Relaxed structures from a DFT study of Ag on Ge's site in Ge (Fd-3m)

They can include metastable forms and reference structures, such as a clean host or a free molecule. Learned potentials proposed many of the starting structures, and made any amorphous part.

The perfect supercell (Ge216), relaxed in r2SCAN:
216
Lattice="-16.9712 0.0001 0 -0.0001 16.9732 0 0 0 -16.9735" pbc="T T T"
Ge -16.264 0.707 -16.266
Ge -10.607 0.707 -16.266
Ge -4.95 0.707 -16.266
Ge -13.436 3.536 -16.266
Ge -7.778 3.536 -16.266
Ge -2.121 3.536 -16.266
Ge -16.264 6.365 -16.266
Ge -10.607 6.365 -16.266
Ge -4.95 6.365 -16.266
Ge -13.436 9.194 -16.266
Ge -7.779 9.194 -16.266
Ge -2.121 9.194 -16.266
Ge -16.264 12.023 -16.266
Ge -10.607 12.023 -16.266
Ge -4.95 12.023 -16.266
Ge -13.436 14.852 -16.266
Ge -7.779 14.852 -16.266
Ge -2.122 14.852 -16.266
Ge -12.021 2.122 -14.852
Ge -6.364 2.122 -14.852
Ge -0.707 2.122 -14.852
Ge -14.85 4.951 -14.852
Ge -9.193 4.951 -14.852
Ge -3.536 4.951 -14.852
Ge -12.021 7.779 -14.852
Ge -6.364 7.779 -14.852
Ge -0.707 7.779 -14.852
Ge -14.85 10.608 -14.852
Ge -9.193 10.608 -14.852
Ge -3.536 10.608 -14.852
Ge -12.021 13.437 -14.852
Ge -6.364 13.437 -14.852
Ge -0.707 13.437 -14.852
Ge -14.85 16.266 -14.852
Ge -9.193 16.266 -14.852
Ge -3.536 16.266 -14.852
Ge -13.435 0.707 -13.437
Ge -7.778 0.707 -13.437
Ge -2.121 0.707 -13.437
Ge -16.264 3.536 -13.437
Ge -10.607 3.536 -13.437
Ge -4.95 3.536 -13.437
Ge -13.436 6.365 -13.437
Ge -7.778 6.365 -13.437
Ge -2.121 6.365 -13.437
Ge -16.264 9.194 -13.437
Ge -10.607 9.194 -13.437
Ge -4.95 9.194 -13.437
Ge -13.436 12.023 -13.437
Ge -7.779 12.023 -13.437
Ge -2.121 12.023 -13.437
Ge -16.264 14.852 -13.437
Ge -10.607 14.852 -13.437
Ge -4.95 14.852 -13.437
Ge -14.85 2.122 -12.023
Ge -9.193 2.122 -12.023
Ge -3.536 2.122 -12.023
Ge -12.021 4.951 -12.023
Ge -6.364 4.951 -12.023
Ge -0.707 4.951 -12.023
Ge -14.85 7.779 -12.023
Ge -9.193 7.779 -12.023
Ge -3.536 7.779 -12.023
Ge -12.021 10.608 -12.023
Ge -6.364 10.608 -12.023
Ge -0.707 10.608 -12.023
Ge -14.85 13.437 -12.023
Ge -9.193 13.437 -12.023
Ge -3.536 13.437 -12.023
Ge -12.021 16.266 -12.023
Ge -6.364 16.266 -12.023
Ge -0.707 16.266 -12.023
Ge -16.264 0.707 -10.608
Ge -10.607 0.707 -10.608
Ge -4.95 0.707 -10.608
Ge -13.436 3.536 -10.608
Ge -7.778 3.536 -10.608
Ge -2.121 3.536 -10.608
Ge -16.264 6.365 -10.608
Ge -10.607 6.365 -10.608
Ge -4.95 6.365 -10.608
Ge -13.436 9.194 -10.608
Ge -7.779 9.194 -10.608
Ge -2.121 9.194 -10.608
Ge -16.264 12.023 -10.608
Ge -10.607 12.023 -10.608
Ge -4.95 12.023 -10.608
Ge -13.436 14.852 -10.608
Ge -7.779 14.852 -10.608
Ge -2.122 14.852 -10.608
Ge -12.021 2.122 -9.194
Ge -6.364 2.122 -9.194
Ge -0.707 2.122 -9.194
Ge -14.85 4.951 -9.194
Ge -9.193 4.951 -9.194
Ge -3.536 4.951 -9.194
Ge -12.021 7.779 -9.194
Ge -6.364 7.779 -9.194
Ge -0.707 7.779 -9.194
Ge -14.85 10.608 -9.194
Ge -9.193 10.608 -9.194
Ge -3.536 10.608 -9.194
Ge -12.021 13.437 -9.194
Ge -6.364 13.437 -9.194
Ge -0.707 13.437 -9.194
Ge -14.85 16.266 -9.194
Ge -9.193 16.266 -9.194
Ge -3.536 16.266 -9.194
Ge -13.435 0.707 -7.78
Ge -7.778 0.707 -7.78
Ge -2.121 0.707 -7.78
Ge -16.264 3.536 -7.78
Ge -10.607 3.536 -7.78
Ge -4.95 3.536 -7.78
Ge -13.436 6.365 -7.78
Ge -7.778 6.365 -7.78
Ge -2.121 6.365 -7.78
Ge -16.264 9.194 -7.78
Ge -10.607 9.194 -7.78
Ge -4.95 9.194 -7.78
Ge -13.436 12.023 -7.78
Ge -7.779 12.023 -7.78
Ge -2.121 12.023 -7.78
Ge -16.264 14.852 -7.78
Ge -10.607 14.852 -7.78
Ge -4.95 14.852 -7.78
Ge -14.85 2.122 -6.365
Ge -9.193 2.122 -6.365
Ge -3.536 2.122 -6.365
Ge -12.021 4.951 -6.365
Ge -6.364 4.951 -6.365
Ge -0.707 4.951 -6.365
Ge -14.85 7.779 -6.365
Ge -9.193 7.779 -6.365
Ge -3.536 7.779 -6.365
Ge -12.021 10.608 -6.365
Ge -6.364 10.608 -6.365
Ge -0.707 10.608 -6.365
Ge -14.85 13.437 -6.365
Ge -9.193 13.437 -6.365
Ge -3.536 13.437 -6.365
Ge -12.021 16.266 -6.365
Ge -6.364 16.266 -6.365
Ge -0.707 16.266 -6.365
Ge -16.264 0.707 -4.951
Ge -10.607 0.707 -4.951
Ge -4.95 0.707 -4.951
Ge -13.436 3.536 -4.951
Ge -7.778 3.536 -4.951
Ge -2.121 3.536 -4.951
Ge -16.264 6.365 -4.951
Ge -10.607 6.365 -4.951
Ge -4.95 6.365 -4.951
Ge -13.436 9.194 -4.951
Ge -7.779 9.194 -4.951
Ge -2.121 9.194 -4.951
Ge -16.264 12.023 -4.951
Ge -10.607 12.023 -4.951
Ge -4.95 12.023 -4.951
Ge -13.436 14.852 -4.951
Ge -7.779 14.852 -4.951
Ge -2.122 14.852 -4.951
Ge -12.021 2.122 -3.536
Ge -6.364 2.122 -3.536
Ge -0.707 2.122 -3.536
Ge -14.85 4.951 -3.536
Ge -9.193 4.951 -3.536
Ge -3.536 4.951 -3.536
Ge -12.021 7.779 -3.536
Ge -6.364 7.779 -3.536
Ge -0.707 7.779 -3.536
Ge -14.85 10.608 -3.536
Ge -9.193 10.608 -3.536
Ge -3.536 10.608 -3.536
Ge -12.021 13.437 -3.536
Ge -6.364 13.437 -3.536
Ge -0.707 13.437 -3.536
Ge -14.85 16.266 -3.536
Ge -9.193 16.266 -3.536
Ge -3.536 16.266 -3.536
Ge -13.435 0.707 -2.122
Ge -7.778 0.707 -2.122
Ge -2.121 0.707 -2.122
Ge -16.264 3.536 -2.122
Ge -10.607 3.536 -2.122
Ge -4.95 3.536 -2.122
Ge -13.436 6.365 -2.122
Ge -7.778 6.365 -2.122
Ge -2.121 6.365 -2.122
Ge -16.264 9.194 -2.122
Ge -10.607 9.194 -2.122
Ge -4.95 9.194 -2.122
Ge -13.436 12.023 -2.122
Ge -7.779 12.023 -2.122
Ge -2.121 12.023 -2.122
Ge -16.264 14.852 -2.122
Ge -10.607 14.852 -2.122
Ge -4.95 14.852 -2.122
Ge -14.85 2.122 -0.707
Ge -9.193 2.122 -0.707
Ge -3.536 2.122 -0.707
Ge -12.021 4.951 -0.707
Ge -6.364 4.951 -0.707
Ge -0.707 4.951 -0.707
Ge -14.85 7.779 -0.707
Ge -9.193 7.779 -0.707
Ge -3.536 7.779 -0.707
Ge -12.021 10.608 -0.707
Ge -6.364 10.608 -0.707
Ge -0.707 10.608 -0.707
Ge -14.85 13.437 -0.707
Ge -9.193 13.437 -0.707
Ge -3.536 13.437 -0.707
Ge -12.021 16.266 -0.707
Ge -6.364 16.266 -0.707
Ge -0.707 16.266 -0.707

A periodic cell (AgGe215, charge -1, net moment 2 μB), relaxed in HSE06:
216
Lattice="-16.9712 0.0001 0 -0.0001 16.9732 0 0 0 -16.9735" pbc="T T T"
Ge -16.265 0.704 -16.264
Ge -10.611 0.708 -16.267
Ge -4.946 0.707 -16.267
Ge -13.44 3.537 -16.267
Ge -7.775 3.536 -16.267
Ge -2.12 3.54 -16.264
Ge -16.271 6.37 -16.262
Ge -10.605 6.362 -16.269
Ge -4.947 6.368 -16.263
Ge -13.41 9.195 -16.286
Ge -7.782 9.192 -16.271
Ge -10.603 12.025 -16.271
Ge -4.976 12.022 -16.287
Ge -13.438 14.849 -16.263
Ge -2.115 14.847 -16.261
Ge -7.781 14.855 -16.269
Ge -2.118 9.201 -16.241
Ge -16.268 12.016 -16.241
Ge -12.027 2.12 -14.852
Ge -6.358 2.124 -14.852
Ge -0.707 2.122 -14.85
Ge -9.195 4.946 -14.854
Ge -14.85 4.956 -14.851
Ge -12.017 7.777 -14.855
Ge -6.37 7.779 -14.852
Ge -14.82 10.591 -14.865
Ge -9.193 10.609 -14.854
Ge -3.566 10.626 -14.865
Ge -12.015 13.438 -14.852
Ge -6.369 13.44 -14.855
Ge -9.191 16.271 -14.854
Ge -3.536 16.261 -14.851
Ge -3.526 4.963 -14.845
Ge -0.674 7.81 -14.822
Ge -0.741 13.407 -14.822
Ge -14.86 16.254 -14.845
Ge -13.441 0.704 -13.438
Ge -7.783 0.718 -13.44
Ge -2.119 0.703 -13.436
Ge -16.266 3.541 -13.436
Ge -10.603 3.526 -13.44
Ge -4.945 3.54 -13.438
Ge -13.41 6.345 -13.436
Ge -7.782 6.361 -13.439
Ge -2.117 6.39 -13.431
Ge -16.197 9.209 -13.422
Ge -10.607 9.194 -13.437
Ge -4.954 9.19 -13.442
Ge -13.431 12.027 -13.441
Ge -7.779 12.023 -13.437
Ge -2.189 12.008 -13.422
Ge -16.268 14.827 -13.431
Ge -10.603 14.856 -13.439
Ge -4.976 14.872 -13.436
Ge -14.853 2.122 -12.023
Ge -9.193 2.122 -12.023
Ge -3.532 2.122 -12.023
Ge -12.006 4.935 -12.021
Ge -6.379 4.936 -12.024
Ge -0.707 4.963 -12.023
Ge -14.819 7.766 -12.04
Ge -9.193 7.778 -12.023
Ge -3.566 7.767 -12.006
Ge -12.022 10.609 -12.023
Ge -6.364 10.609 -12.023
Ag -0.707 10.608 -12.023
Ge -9.193 13.439 -12.023
Ge -14.82 13.45 -12.006
Ge -3.566 13.451 -12.04
Ge -12.006 16.282 -12.024
Ge -6.38 16.282 -12.021
Ge -0.707 16.254 -12.023
Ge -16.266 0.703 -10.61
Ge -10.603 0.718 -10.606
Ge -4.945 0.704 -10.608
Ge -13.441 3.54 -10.608
Ge -7.783 3.526 -10.606
Ge -2.119 3.541 -10.61
Ge -4.975 6.345 -10.61
Ge -16.268 6.39 -10.615
Ge -10.603 6.361 -10.607
Ge -13.431 9.19 -10.605
Ge -7.779 9.194 -10.609
Ge -2.189 9.209 -10.623
Ge -16.197 12.008 -10.623
Ge -10.606 12.023 -10.608
Ge -4.954 12.027 -10.605
Ge -2.118 14.827 -10.615
Ge -13.41 14.872 -10.61
Ge -7.782 14.856 -10.607
Ge -12.027 2.124 -9.194
Ge -6.358 2.12 -9.194
Ge -0.707 2.122 -9.196
Ge -9.191 4.946 -9.192
Ge -14.86 4.963 -9.2
Ge -3.536 4.956 -9.195
Ge -12.015 7.779 -9.193
Ge -6.368 7.777 -9.191
Ge -0.739 7.809 -9.224
Ge -14.819 10.625 -9.181
Ge -9.193 10.609 -9.192
Ge -3.566 10.592 -9.181
Ge -12.017 13.44 -9.191
Ge -6.37 13.438 -9.193
Ge -0.675 13.408 -9.224
Ge -14.85 16.261 -9.195
Ge -9.195 16.271 -9.192
Ge -3.526 16.254 -9.201
Ge -13.44 0.707 -7.779
Ge -7.775 0.708 -7.779
Ge -2.12 0.704 -7.782
Ge -16.265 3.54 -7.782
Ge -10.61 3.536 -7.779
Ge -4.946 3.537 -7.78
Ge -13.438 6.368 -7.783
Ge -7.781 6.362 -7.777
Ge -2.115 6.37 -7.784
Ge -16.268 9.201 -7.804
Ge -10.603 9.192 -7.775
Ge -4.976 9.196 -7.76
Ge -13.41 12.022 -7.759
Ge -7.782 12.025 -7.775
Ge -2.118 12.016 -7.804
Ge -16.271 14.847 -7.784
Ge -4.947 14.849 -7.783
Ge -10.605 14.855 -7.777
Ge -14.852 2.123 -6.366
Ge -9.193 2.122 -6.366
Ge -3.533 2.12 -6.366
Ge -12.025 4.952 -6.367
Ge -6.361 4.951 -6.365
Ge -0.71 4.95 -6.365
Ge -14.86 7.786 -6.377
Ge -9.191 7.778 -6.361
Ge -3.536 7.781 -6.37
Ge -0.707 10.608 -6.377
Ge -14.85 13.436 -6.37
Ge -9.195 13.439 -6.361
Ge -3.526 13.431 -6.377
Ge -12.025 16.266 -6.365
Ge -6.361 16.265 -6.367
Ge -0.704 16.267 -6.365
Ge -12.006 10.607 -6.35
Ge -6.379 10.61 -6.35
Ge -10.607 0.707 -4.951
Ge -4.949 0.707 -4.951
Ge -13.437 3.537 -4.951
Ge -7.778 3.537 -4.951
Ge -16.265 6.367 -4.954
Ge -10.61 6.365 -4.95
Ge -4.946 6.365 -4.951
Ge -13.441 9.194 -4.954
Ge -2.119 9.196 -4.955
Ge -16.266 12.021 -4.955
Ge -4.945 12.023 -4.954
Ge -2.121 14.85 -4.954
Ge -13.44 14.852 -4.951
Ge -7.775 14.852 -4.95
Ge -16.264 0.709 -4.949
Ge -2.121 3.535 -4.949
Ge -7.783 9.192 -4.94
Ge -10.603 12.025 -4.94
Ge -12.022 2.122 -3.536
Ge -6.363 2.122 -3.536
Ge -0.707 2.122 -3.536
Ge -14.852 4.952 -3.538
Ge -9.193 4.952 -3.536
Ge -3.533 4.952 -3.535
Ge -12.027 7.779 -3.538
Ge -6.358 7.779 -3.534
Ge -0.707 7.781 -3.536
Ge -14.853 10.609 -3.536
Ge -9.193 10.609 -3.536
Ge -3.532 10.609 -3.536
Ge -12.027 13.438 -3.534
Ge -6.358 13.438 -3.538
Ge -0.707 13.436 -3.536
Ge -14.852 16.265 -3.535
Ge -9.193 16.265 -3.536
Ge -3.534 16.265 -3.538
Ge -13.437 0.707 -2.121
Ge -7.778 0.707 -2.121
Ge -2.121 0.709 -2.123
Ge -16.264 3.535 -2.123
Ge -10.607 3.537 -2.121
Ge -4.949 3.537 -2.121
Ge -13.44 6.365 -2.121
Ge -7.775 6.365 -2.122
Ge -2.12 6.367 -2.118
Ge -16.266 9.196 -2.117
Ge -10.603 9.192 -2.132
Ge -4.945 9.194 -2.118
Ge -13.441 12.023 -2.118
Ge -7.783 12.025 -2.132
Ge -2.119 12.021 -2.117
Ge -16.265 14.85 -2.118
Ge -10.611 14.852 -2.122
Ge -4.946 14.852 -2.121
Ge -14.852 2.12 -0.706
Ge -9.193 2.122 -0.706
Ge -3.534 2.124 -0.707
Ge -12.024 4.951 -0.707
Ge -6.361 4.952 -0.706
Ge -0.704 4.95 -0.708
Ge -14.85 7.781 -0.702
Ge -9.194 7.778 -0.712
Ge -3.526 7.786 -0.695
Ge -12.006 10.61 -0.723
Ge -6.379 10.607 -0.723
Ge -0.707 10.608 -0.695
Ge -14.86 13.431 -0.695
Ge -9.191 13.439 -0.712
Ge -3.536 13.436 -0.702
Ge -12.025 16.265 -0.706
Ge -6.361 16.266 -0.707
Ge -0.71 16.267 -0.708

A periodic cell (AgGe215, charge -1, net moment 2 μB), relaxed in HSE06:
216
Lattice="-16.9712 0.0001 0 -0.0001 16.9732 0 0 0 -16.9735" pbc="T T T"
Ge -16.274 0.711 -16.269
Ge -10.607 0.708 -16.266
Ge -4.945 0.711 -16.268
Ge -13.44 3.532 -16.268
Ge -7.778 3.536 -16.266
Ge -2.111 3.532 -16.269
Ge -4.93 6.339 -16.265
Ge -16.26 6.371 -16.267
Ge -10.611 6.36 -16.271
Ge -7.794 9.125 -16.252
Ge -13.41 9.198 -16.26
Ge -2.126 9.196 -16.265
Ge -16.259 12.021 -16.265
Ge -4.975 12.019 -16.259
Ge -10.592 12.091 -16.251
Ge -2.126 14.846 -16.267
Ge -13.456 14.878 -16.265
Ge -7.774 14.856 -16.271
Ge -12.023 2.122 -14.852
Ge -6.362 2.122 -14.852
Ge -0.707 2.122 -14.852
Ge -14.865 4.935 -14.854
Ge -3.52 4.935 -14.851
Ge -9.193 4.951 -14.852
Ge -6.351 7.749 -14.869
Ge -0.707 7.783 -14.852
Ge -14.838 10.608 -14.852
Ag -9.192 10.608 -14.852
Ge -3.548 10.608 -14.852
Ge -0.707 13.434 -14.852
Ge -12.035 13.468 -14.869
Ge -14.865 16.281 -14.851
Ge -9.193 16.265 -14.852
Ge -3.52 16.281 -14.854
Ge -12.035 7.749 -14.835
Ge -6.351 13.468 -14.835
Ge -10.591 9.125 -13.453
Ge -7.795 12.092 -13.453
Ge -13.44 0.711 -13.436
Ge -7.778 0.708 -13.438
Ge -2.111 0.711 -13.435
Ge -16.274 3.532 -13.435
Ge -10.607 3.536 -13.438
Ge -4.945 3.532 -13.436
Ge -13.456 6.339 -13.439
Ge -7.774 6.36 -13.433
Ge -2.125 6.371 -13.437
Ge -16.259 9.196 -13.439
Ge -4.975 9.198 -13.444
Ge -13.41 12.019 -13.444
Ge -2.126 12.021 -13.439
Ge -16.26 14.846 -13.437
Ge -10.611 14.857 -13.433
Ge -4.93 14.877 -13.439
Ge -11.991 10.575 -12.054
Ge -6.395 10.642 -12.054
Ge -14.855 2.124 -12.021
Ge -9.193 2.122 -12.021
Ge -3.531 2.12 -12.021
Ge -12.024 4.946 -12.02
Ge -6.363 4.944 -12.022
Ge -0.709 4.957 -12.023
Ge -9.209 7.749 -12.01
Ge -14.845 7.78 -12.024
Ge -3.548 7.79 -12.03
Ge -0.707 10.608 -12.025
Ge -14.838 13.427 -12.03
Ge -3.541 13.437 -12.024
Ge -9.176 13.469 -12.009
Ge -12.022 16.273 -12.022
Ge -6.361 16.27 -12.02
Ge -0.705 16.26 -12.023
Ge -16.265 0.704 -10.608
Ge -10.609 0.711 -10.604
Ge -4.947 0.71 -10.606
Ge -13.439 3.534 -10.606
Ge -7.777 3.532 -10.604
Ge -2.121 3.54 -10.608
Ge -10.606 6.339 -10.588
Ge -16.264 6.369 -10.608
Ge -4.953 6.368 -10.612
Ge -13.43 9.201 -10.614
Ge -7.785 9.198 -10.634
Ge -2.125 9.195 -10.611
Ge -16.26 12.022 -10.611
Ge -10.6 12.019 -10.634
Ge -4.955 12.016 -10.614
Ge -13.433 14.849 -10.612
Ge -2.122 14.848 -10.608
Ge -7.78 14.878 -10.588
Ge -12.023 2.124 -9.19
Ge -6.362 2.12 -9.19
Ge -0.707 2.122 -9.195
Ge -9.191 4.936 -9.179
Ge -14.85 4.954 -9.194
Ge -3.537 4.954 -9.196
Ge -12.02 7.78 -9.199
Ge -6.371 7.79 -9.206
Ge -0.709 7.782 -9.195
Ge -14.85 10.606 -9.194
Ge -9.193 10.608 -9.206
Ge -3.535 10.611 -9.194
Ge -12.015 13.427 -9.206
Ge -6.365 13.437 -9.199
Ge -0.706 13.435 -9.195
Ge -14.848 16.263 -9.196
Ge -9.194 16.281 -9.179
Ge -3.536 16.263 -9.194
Ge -13.436 0.704 -7.779
Ge -7.776 0.711 -7.77
Ge -2.122 0.707 -7.78
Ge -16.264 3.537 -7.78
Ge -10.609 3.532 -7.77
Ge -4.95 3.54 -7.779
Ge -13.436 6.369 -7.78
Ge -7.778 6.371 -7.784
Ge -2.122 6.366 -7.78
Ge -16.266 9.194 -7.778
Ge -10.605 9.196 -7.785
Ge -4.952 9.195 -7.783
Ge -13.434 12.022 -7.783
Ge -7.78 12.02 -7.785
Ge -2.12 12.023 -7.778
Ge -10.607 14.846 -7.784
Ge -4.95 14.848 -7.78
Ge -16.264 14.85 -7.78
Ge -14.849 2.122 -6.365
Ge -9.193 2.122 -6.365
Ge -3.537 2.122 -6.365
Ge -12.022 4.957 -6.363
Ge -6.364 4.957 -6.367
Ge -0.707 4.951 -6.365
Ge -14.849 7.782 -6.364
Ge -9.193 7.783 -6.365
Ge -3.536 7.782 -6.367
Ge -12.02 10.608 -6.365
Ge -6.366 10.608 -6.365
Ge -0.707 10.608 -6.365
Ge -14.849 13.435 -6.367
Ge -9.193 13.434 -6.365
Ge -3.536 13.435 -6.364
Ge -12.022 16.26 -6.367
Ge -6.364 16.26 -6.363
Ge -0.707 16.265 -6.365
Ge -16.264 0.707 -4.95
Ge -10.609 0.711 -4.961
Ge -4.95 0.704 -4.951
Ge -13.436 3.54 -4.951
Ge -7.776 3.532 -4.961
Ge -2.122 3.536 -4.95
Ge -16.264 6.366 -4.95
Ge -4.95 6.369 -4.95
Ge -2.12 9.194 -4.952
Ge -16.266 12.023 -4.952
Ge -13.436 14.848 -4.95
Ge -2.122 14.85 -4.95
Ge -10.607 6.371 -4.947
Ge -13.433 9.195 -4.947
Ge -7.78 9.196 -4.946
Ge -10.605 12.02 -4.946
Ge -4.952 12.022 -4.947
Ge -7.778 14.846 -4.947
Ge -9.194 4.935 -3.552
Ge -9.191 16.281 -3.552
Ge -12.023 2.12 -3.541
Ge -6.362 2.124 -3.541
Ge -0.707 2.122 -3.536
Ge -14.848 4.954 -3.535
Ge -3.536 4.954 -3.537
Ge -12.015 7.79 -3.524
Ge -6.365 7.78 -3.531
Ge -0.705 7.782 -3.536
Ge -14.85 10.611 -3.537
Ge -9.193 10.608 -3.524
Ge -3.535 10.606 -3.537
Ge -12.02 13.437 -3.531
Ge -6.371 13.427 -3.524
Ge -0.709 13.435 -3.535
Ge -14.85 16.263 -3.537
Ge -3.537 16.262 -3.535
Ge -13.438 0.71 -2.125
Ge -7.777 0.711 -2.126
Ge -2.121 0.704 -2.123
Ge -16.265 3.54 -2.123
Ge -10.609 3.532 -2.127
Ge -4.947 3.534 -2.125
Ge -7.78 6.339 -2.142
Ge -13.433 6.368 -2.119
Ge -2.122 6.369 -2.122
Ge -16.26 9.195 -2.12
Ge -10.6 9.198 -2.097
Ge -4.955 9.201 -2.117
Ge -13.43 12.016 -2.117
Ge -7.785 12.019 -2.097
Ge -2.125 12.022 -2.12
Ge -16.264 14.848 -2.122
Ge -4.953 14.849 -2.119
Ge -10.606 14.877 -2.142
Ge -14.855 2.12 -0.71
Ge -9.193 2.122 -0.709
Ge -3.531 2.124 -0.71
Ge -12.022 4.944 -0.708
Ge -6.361 4.946 -0.71
Ge -0.705 4.957 -0.708
Ge -9.176 7.748 -0.721
Ge -14.838 7.79 -0.701
Ge -3.541 7.779 -0.706
Ge -11.991 10.641 -0.677
Ge -6.395 10.575 -0.677
Ge -0.707 10.608 -0.706
Ge -14.845 13.437 -0.706
Ge -3.548 13.427 -0.701
Ge -9.21 13.468 -0.721
Ge -12.024 16.27 -0.71
Ge -6.363 16.272 -0.708
Ge -0.71 16.26 -0.708
